Relaxed surfaces of TaGe2 (P6222)

Miller indices refer to the conventional cell with roughly a = 4.9 Å, c = 6.7 Å. A slab's termination, or an adsorbate's site, needn't be the most stable one. Unless it was free, the lattice is the bulk crystal's, which may come from another functional.

A (11-21) slab (30 Ge and 15 Ta atoms), relaxed in r2SCAN:
45
Lattice="8.3777 0 0 3.9544 7.3857 0 0 0 25.0481" pbc="T T F"
Ge 7.976 5.659 7.415
Ge 2.411 0.704 7.515
Ge 7.444 1.34 7.682
Ge 4.855 5.959 7.675
Ta 9.426 3.143 7.789
Ge 3.711 2.917 7.968
Ta 6.275 3.718 8.002
Ge 10.532 5.45 8.137
Ta 5.047 0.508 8.371
Ge 1.076 1.404 9.73
Ge 7.957 3.986 9.918
Ta 6.505 6.412 9.857
Ge 4.674 4.445 10.079
Ta 11.567 6.892 10.104
Ge 6.186 2.053 10.202
Ge 3.616 1.411 10.499
Ta 2.13 3.795 10.567
Ge 9.05 6.248 10.598
Ge 6.474 4.736 12.133
Ge 4.988 7.216 12.131
Ta 7.967 2.285 12.185
Ge 6.175 0.333 12.524
Ta 4.691 2.811 12.524
Ge 3.203 5.295 12.524
Ge 2.152 2.148 12.915
Ge 9.045 4.629 12.917
Ta 7.562 7.061 12.863
Ge 7.981 0.591 14.45
Ge 6.432 3.098 14.549
Ta 5.032 5.533 14.481
Ge 4.653 1.135 14.846
Ta 10.179 6.061 14.945
Ge 3.259 3.597 14.969
Ge 2.114 0.486 15.131
Ta 9.038 2.911 15.192
Ge 7.637 5.334 15.319
Ta 6.553 1.41 16.677
Ge 3.562 6.293 16.911
Ta 3.144 1.842 17.046
Ge 5.06 3.725 17.08
Ta 6.117 6.179 17.259
Ge 10.216 4.152 17.374
Ge 8.643 7.075 17.366
Ge 7.625 3.826 17.533
Ge 9.007 1.259 17.633

A (10-11) slab (18 Ge and 9 Ta atoms), relaxed in r2SCAN:
27
Lattice="4.9704 0 0 2.4852 8.0006 0 0 0 25.8076" pbc="T T F"
Ge 3.855 7.004 7.547
Ge 5.043 4.486 8.028
Ge 3.425 1.467 8.516
Ta 6.338 6.906 8.739
Ta 2.506 3.808 9.332
Ge 3.807 6.013 9.897
Ta 1.192 0.689 9.973
Ge 4.96 2.988 10.284
Ge 6.168 5.31 11.074
Ge 6.17 7.99 11.098
Ge 2.47 2.239 11.701
Ta 3.754 4.496 12.268
Ge 3.739 7.191 12.315
Ta 4.973 1.474 12.904
Ge 1.254 3.757 13.493
Ta 6.239 6.452 13.539
Ge 2.47 0.709 14.106
Ge 3.685 2.958 14.709
Ge 3.683 5.638 14.733
Ge 2.475 7.961 15.523
Ta 1.192 2.259 15.835
Ge 6.292 4.935 15.911
Ta 4.991 7.141 16.475
Ta 3.853 4.042 17.069
Ge 3.425 1.481 17.291
Ge 2.558 6.463 17.779
Ge 1.37 3.945 18.26

A (0001) slab (12 Ge and 6 Ta atoms), relaxed in r2SCAN:
18
Lattice="4.9704 0 0 -2.4852 4.3045 0 0 0 26.1399" pbc="T T F"
Ge 0.105 1.564 7.215
Ge 2.38 2.74 7.215
Ta 2.485 0 7.582
Ge 3.809 0.723 9.634
Ge -1.324 3.581 9.634
Ta 1.243 2.152 9.738
Ge 1.231 0.687 11.934
Ta -1.243 2.152 11.943
Ge 1.254 3.618 11.934
Ta 2.485 0 14.197
Ge -0.021 1.409 14.206
Ge 2.506 2.895 14.206
Ta 1.243 2.152 16.402
Ge 3.763 0.644 16.506
Ge -1.278 3.66 16.506
Ta -1.243 2.152 18.558
Ge 1.302 0.873 18.924
Ge 1.183 3.432 18.924

A (10-10) slab (36 Ge and 18 Ta atoms), relaxed in r2SCAN:
54
Lattice="4.9704 0 0 0 13.4879 0 0 0 27.8134" pbc="T T F"
Ge 3.381 2.081 7.925
Ta 2.485 4.496 7.912
Ge 1.589 6.911 7.925
Ge 1.442 0.106 8.235
Ge 3.528 8.886 8.235
Ge 0 4.496 8.766
Ge 0 11.24 8.828
Ta 3.82 0.023 9.562
Ta 1.15 8.969 9.562
Ta 1.248 2.335 9.701
Ta 3.723 6.657 9.701
Ge 2.485 11.24 10.204
Ge 2.485 4.496 10.521
Ge 3.723 2.27 10.975
Ge 1.248 6.722 10.975
Ge 3.673 9.023 10.99
Ge 1.297 13.457 10.99
Ta 0 4.496 11.809
Ta 0 11.24 11.769
Ge 3.72 0.023 12.405
Ge 1.25 8.969 12.405
Ge 1.279 2.237 12.48
Ge 3.691 6.755 12.48
Ge 2.485 11.24 13.101
Ge 2.485 4.496 13.236
Ta 1.26 0.004 13.907
Ta 3.745 2.244 13.907
Ta 1.225 6.748 13.907
Ta 3.711 8.988 13.907
Ge 0 11.24 14.577
Ge 0 4.496 14.712
Ge 3.764 0.011 15.333
Ge 1.206 8.981 15.333
Ge 1.235 2.225 15.408
Ge 3.735 6.767 15.408
Ta 2.485 4.496 16.044
Ta 2.485 11.24 16.004
Ge 3.782 2.279 16.823
Ge 1.188 6.713 16.823
Ge 3.733 9.014 16.838
Ge 1.238 13.466 16.838
Ge 0 11.24 17.292
Ge 0 4.496 17.61
Ta 1.237 9.079 18.113
Ta 3.733 13.401 18.113
Ta 1.335 2.225 18.252
Ta 3.635 6.767 18.252
Ge 2.485 4.496 18.985
Ge 2.485 11.24 19.047
Ge 3.927 2.142 19.579
Ge 1.043 6.85 19.579
Ge 0.896 0.167 19.889
Ge 4.074 8.825 19.889
Ta 0 11.24 19.901

A (11-20) slab (30 Ge and 15 Ta atoms), relaxed in r2SCAN with the first 18 atoms held:
45
Lattice="6.744 0 0 0 8.6089 0 0 0 26.1064" pbc="T T F"
Ta 0 0 11.201
Ge 0 2.896 11.201
Ge 0 5.713 11.201
Ta 2.248 2.152 12.443
Ge 4.496 3.6 12.42
Ge 2.248 5.009 12.42
Ta 4.496 6.457 12.443
Ge 4.496 0.704 12.466
Ge 2.248 7.905 12.466
Ge 0 1.408 13.686
Ta 0 4.304 13.686
Ge 0 7.201 13.686
Ge 2.248 0.704 14.906
Ta 4.496 2.152 14.929
Ta 2.248 6.457 14.929
Ge 4.496 7.905 14.906
Ge 2.248 3.6 14.952
Ge 4.496 5.009 14.952
Ge 4.535 0.59 7.424
Ge 4.522 3.633 7.429
Ge 2.222 4.976 7.429
Ge 2.209 8.019 7.424
Ta 2.401 2.167 7.751
Ta 4.343 6.442 7.751
Ge 6.672 1.589 8.467
Ge 0.072 7.02 8.467
Ta 0 4.304 8.762
Ge 2.208 0.648 9.902
Ta 4.462 2.157 9.943
Ta 2.282 6.452 9.943
Ge 4.536 7.961 9.902
Ge 2.248 3.629 10.018
Ge 4.496 4.98 10.018
Ge 6.684 2.899 16.193
Ge 0.06 5.71 16.193
Ta 0 0 16.283
Ta 2.288 2.144 17.235
Ta 4.456 6.464 17.235
Ge 4.495 0.716 17.518
Ge 2.249 7.893 17.518
Ge 4.447 3.64 17.588
Ge 2.297 4.969 17.588
Ta 0 4.304 18.481
Ge 0.116 1.682 18.669
Ge 6.628 6.927 18.669

A (11-20) slab (60 Ge and 30 Ta atoms), relaxed in r2SCAN:
90
Lattice="8.6089 0 0 0 13.4879 0 0 0 27.372" pbc="T T F"
Ge 3.628 8.995 7.44
Ge 4.981 11.237 7.44
Ge 0.602 8.925 7.544
Ge 8.007 11.307 7.544
Ta 6.438 9.121 7.818
Ta 2.171 11.111 7.818
Ge 6.917 0 8.528
Ge 1.692 6.744 8.528
Ge 1.611 0.124 8.607
Ge 6.998 6.62 8.607
Ta 4.364 6.88 8.836
Ta 4.245 13.352 8.836
Ge 4.944 2.282 9.685
Ge 3.665 4.462 9.685
Ge 7.841 2.276 9.818
Ge 0.768 4.468 9.818
Ge 7.988 8.932 9.933
Ge 0.62 11.3 9.933
Ta 2.149 9.056 9.983
Ta 6.46 11.176 9.983
Ta 2.165 2.239 10.063
Ta 6.444 4.505 10.063
Ge 4.984 9.018 10.102
Ge 3.625 11.214 10.102
Ge 5.721 0.055 11.114
Ta 8.569 0.08 11.142
Ta 0.04 6.664 11.142
Ge 2.888 6.689 11.114
Ge 5.742 6.785 11.219
Ge 2.867 13.447 11.219
Ge 3.638 2.243 12.323
Ge 4.971 4.501 12.323
Ta 6.47 2.238 12.448
Ge 0.697 2.264 12.431
Ta 2.139 4.506 12.448
Ge 7.911 4.48 12.431
Ge 0.686 8.97 12.478
Ge 3.586 8.978 12.48
Ta 6.45 9.013 12.517
Ta 2.159 11.219 12.517
Ge 5.023 11.254 12.48
Ge 7.923 11.262 12.478
Ge 1.386 0 13.686
Ta 4.301 0 13.686
Ge 7.191 0 13.686
Ge 1.417 6.744 13.686
Ta 4.308 6.744 13.686
Ge 7.222 6.744 13.686
Ge 5.023 2.234 14.892
Ge 7.923 2.226 14.894
Ta 2.159 2.269 14.855
Ge 0.686 4.518 14.894
Ge 3.586 4.51 14.892
Ta 6.45 4.475 14.855
Ta 2.139 8.982 14.924
Ge 7.911 9.008 14.941
Ge 0.697 11.224 14.941
Ta 6.47 11.25 14.924
Ge 4.971 8.987 15.049
Ge 3.638 11.245 15.049
Ge 2.867 0.041 16.153
Ge 5.742 6.703 16.153
Ta 0.04 6.824 16.23
Ta 8.569 13.408 16.23
Ge 2.888 6.799 16.258
Ge 5.721 13.433 16.258
Ge 3.625 2.274 17.27
Ge 4.984 4.47 17.27
Ta 6.444 8.983 17.309
Ta 2.165 11.249 17.309
Ge 0.62 2.188 17.439
Ta 6.46 2.312 17.389
Ta 2.149 4.432 17.389
Ge 7.988 4.556 17.439
Ge 0.768 9.02 17.554
Ge 7.841 11.212 17.554
Ge 3.665 9.026 17.687
Ge 4.944 11.206 17.687
Ta 4.245 0.136 18.536
Ta 4.364 6.608 18.536
Ge 6.917 0 18.844
Ge 1.692 6.744 18.844
Ge 6.998 6.868 18.765
Ge 1.611 13.364 18.765
Ta 2.171 2.377 19.554
Ta 6.438 4.367 19.554
Ge 8.007 2.181 19.828
Ge 0.602 4.563 19.828
Ge 4.981 2.251 19.932
Ge 3.628 4.493 19.932
